Relaxed surfaces of Hf6Fe16Si7 (Fm-3m)

Miller indices refer to the conventional cell with roughly a = 11.5 Å. A slab's termination, or an adsorbate's site, needn't be the most stable one. Unless it was free, the lattice is the bulk crystal's, which may come from another functional.

A (100) slab (32 Fe, 12 Hf and 14 Si atoms), relaxed in r2SCAN with the first 24 atoms held:
58
Lattice="8.2055 0 0 0 8.2055 0 0 0 25.1302" pbc="T T F"
Si 2.051 2.051 10.363
Si 6.154 2.051 10.363
Si 2.051 6.154 10.363
Si 6.154 6.154 10.363
Hf 4.103 4.103 10.857
Fe 4.103 1.282 11.232
Fe 1.282 4.103 11.232
Fe 6.924 4.103 11.232
Fe 4.103 6.924 11.232
Fe 2.012 0 11.904
Fe 6.193 0 11.904
Fe 0 2.012 11.904
Fe 0 6.193 11.904
Si 0 0 13.227
Si 4.103 0 13.227
Hf 2.492 2.492 13.227
Hf 5.714 2.492 13.227
Si 0 4.103 13.227
Hf 2.492 5.714 13.227
Hf 5.714 5.714 13.227
Fe 2.012 0 14.549
Fe 6.193 0 14.549
Fe 0 2.012 14.549
Fe 0 6.193 14.549
Si 4.103 0 7.403
Si 0 4.103 7.403
Si 4.103 4.103 7.517
Hf 1.722 1.723 7.641
Hf 6.483 1.723 7.641
Hf 1.722 6.482 7.641
Hf 6.483 6.482 7.641
Fe 4.103 2.159 8.82
Fe 2.159 4.103 8.821
Fe 6.046 4.103 8.821
Fe 4.103 6.047 8.82
Fe 2.835 0 9.462
Fe 5.371 0 9.462
Fe 0 2.835 9.462
Fe 0 5.371 9.462
Hf 0 0 9.774
Fe 4.103 1.268 15.262
Fe 1.268 4.103 15.262
Fe 6.938 4.103 15.262
Fe 4.103 6.938 15.262
Hf 4.103 4.103 15.539
Si 1.994 1.994 16.037
Si 6.212 1.994 16.037
Si 1.994 6.212 16.037
Si 6.212 6.212 16.037
Hf 0 0 16.306
Fe 2.856 0 17.099
Fe 5.35 0 17.099
Fe 0 2.856 17.098
Fe 0 5.349 17.098
Fe 4.103 2.118 17.515
Fe 2.118 4.103 17.515
Fe 6.088 4.103 17.515
Fe 4.103 6.088 17.515
